Relaxed crystal structures

DyMnO3 (P63cm), relaxed in r2SCAN+U:
{"group": "P6_3cm", "cell": {"a": 6.133, "c": 11.438}, "sites": [["Dy", "2a", 0, 0, 0], ["Dy", "4b", "1/3", "2/3", 0.0454], ["Mn", "6c", 0.3337, 0, 0.276], ["O", "2a", 0, 0, 0.2995], ["O", "4b", "1/3", "2/3", 0.2559], ["O", "6c", 0.3058, 0, 0.1127], ["O", "6c", 0.3602, 0, 0.439]]}

Mn2PtO6 (P42/mnm), relaxed in r2SCAN+U:
{"group": "P4_2/mnm", "cell": {"a": 4.442, "c": 8.919}, "sites": [["Pt", "2a", 0, 0, 0], ["Mn", "4e", 0, 0, 0.3332], ["O", "4f", 0.314, 0.314, 0], ["O", "8j", 0.3022, 0.3022, 0.3258]]}

Mn2PtO6 (Pnnm), relaxed in r2SCAN+U:
{"group": "Pnnm", "cell": {"a": 4.391, "b": 4.489, "c": 8.912}, "sites": [["Pt", "2a", 0, 0, 0], ["Mn", "4e", 0, 0, 0.3332], ["O", "4g", 0.3005, 0.3271, 0], ["O", "8h", 0.2886, 0.3153, 0.3258]]}

MnPtO4 (P2/c), relaxed in r2SCAN+U:
{"group": "P2/c", "cell": {"a": 4.356, "b": 5.47, "c": 4.999, "beta": 90.15}, "sites": [["Mn", "2e", 0, 0.1401, 0.25], ["Pt", "2f", 0.5, 0.65, 0.25], ["O", "4g", 0.2298, 0.102, 0.9291], ["O", "4g", 0.2536, 0.3845, 0.4151]]}

Mn2PtO6 (Pbcn), relaxed in r2SCAN+U:
{"group": "Pbcn", "cell": {"a": 13.015, "b": 5.416, "c": 4.931}, "sites": [["Pt", "4c", 0, 0.152, 0.25], ["Mn", "8d", 0.1698, 0.3599, 0.7496], ["O", "8d", 0.0842, 0.1128, 0.5845], ["O", "8d", 0.0901, 0.402, 0.0664], ["O", "8d", 0.2563, 0.119, 0.917]]}

MnPdO4 (P2/c), relaxed in r2SCAN+U:
{"group": "P2/c", "cell": {"a": 4.362, "b": 5.429, "c": 4.956, "beta": 90.4}, "sites": [["Mn", "2e", 0, 0.1397, 0.25], ["Pd", "2f", 0.5, 0.6475, 0.25], ["O", "4g", 0.2296, 0.1023, 0.9305], ["O", "4g", 0.2513, 0.3864, 0.4161]]}

Mn2PdO6 (Pbcn), relaxed in r2SCAN+U:
{"group": "Pbcn", "cell": {"a": 13.021, "b": 5.388, "c": 4.902}, "sites": [["Pd", "4c", 0, 0.1492, 0.25], ["Mn", "8d", 0.169, 0.3601, 0.7476], ["O", "8d", 0.0849, 0.1106, 0.582], ["O", "8d", 0.0899, 0.4016, 0.0638], ["O", "8d", 0.2567, 0.1196, 0.9146]]}

Mn2PdO6 (Pnnm), relaxed in r2SCAN+U:
{"group": "Pnnm", "cell": {"a": 4.363, "b": 4.493, "c": 8.855}, "sites": [["Pd", "2a", 0, 0, 0], ["Mn", "4e", 0, 0, 0.333], ["O", "4g", 0.2956, 0.3316, 0], ["O", "8h", 0.2837, 0.3196, 0.326]]}

Mn2PdO6 (Pnma), relaxed in r2SCAN+U:
{"group": "Pnma", "cell": {"a": 9.155, "b": 8.796, "c": 4.642}, "sites": [["Pd", "4c", 0.135, 0.25, 1.0598], ["Mn", "8d", 0.1349, 0.5835, 1.0634], ["O", "4c", 0.2703, 0.25, 0.3949], ["O", "8d", 0.2613, 0.5739, 0.3851], ["O", "4c", 0.9743, 0.25, 0.7724], ["O", "8d", 0.9822, 0.5785, 0.7829]]}
